Relaxed crystal structures

La4Ir2Br (R-3m), relaxed in r2SCAN+D4:
{"group": "R-3m", "cell": {"a": 4.222, "c": 43.32}, "sites": [["La", "6c", 0, 0, 0.1238], ["La", "6c", 0, 0, 0.2788], ["Ir", "6c", 0, 0, 0.4229], ["Br", "3a", 0, 0, 0]]}

La4Ir2Cl (R-3m), relaxed in r2SCAN+D4:
{"group": "R-3m", "cell": {"a": 4.206, "c": 42.503}, "sites": [["La", "6c", 0, 0, 0.1227], ["La", "6c", 0, 0, 0.2816], ["Ir", "6c", 0, 0, 0.421], ["Cl", "3a", 0, 0, 0]]}

La4Ir2I (R-3m), relaxed in r2SCAN+D4:
{"group": "R-3m", "cell": {"a": 4.25, "c": 44.313}, "sites": [["La", "6c", 0, 0, 0.1251], ["La", "6c", 0, 0, 0.2753], ["Ir", "6c", 0, 0, 0.4254], ["I", "3a", 0, 0, 0]]}

Ac4Ir2NCl (R-3m), no spin, relaxed in r2SCAN+D4:
{"group": "R-3m", "cell": {"a": 4.138, "c": 44.388}, "sites": [["Ac", "6c", 0, 0, 0.1319], ["Ac", "6c", 0, 0, 0.2806], ["Ir", "6c", 0, 0, 0.4219], ["Cl", "3a", 0, 0, 0], ["N", "3b", 0, 0, 0.5]]}

La4Ir2NCl (R-3m), no spin, relaxed in r2SCAN+D4:
{"group": "R-3m", "cell": {"a": 3.981, "c": 43.216}, "sites": [["La", "6c", 0, 0, 0.1328], ["La", "6c", 0, 0, 0.2808], ["Ir", "6c", 0, 0, 0.4218], ["Cl", "3a", 0, 0, 0], ["N", "3b", 0, 0, 0.5]]}

La4Ir2Cl (R-3m), relaxed in r2SCAN:
{"group": "R-3m", "cell": {"a": 4.218, "c": 43.025}, "sites": [["La", "6c", 0, 0, 0.122], ["La", "6c", 0, 0, 0.2816], ["Ir", "6c", 0, 0, 0.4206], ["Cl", "3a", 0, 0, 0]]}

Y4Ir2Cl (R-3m), relaxed in r2SCAN+D4:
{"group": "R-3m", "cell": {"a": 4.052, "c": 39.115}, "sites": [["Y", "6c", 0, 0, 0.1267], ["Y", "6c", 0, 0, 0.2794], ["Ir", "6c", 0, 0, 0.4239], ["Cl", "3a", 0, 0, 0]]}

Y4Ir2NCl (R-3m), no spin, relaxed in r2SCAN+D4:
{"group": "R-3m", "cell": {"a": 3.776, "c": 41.141}, "sites": [["Y", "6c", 0, 0, 0.134], ["Y", "6c", 0, 0, 0.2805], ["Ir", "6c", 0, 0, 0.4236], ["Cl", "3a", 0, 0, 0], ["N", "3b", 0, 0, 0.5]]}
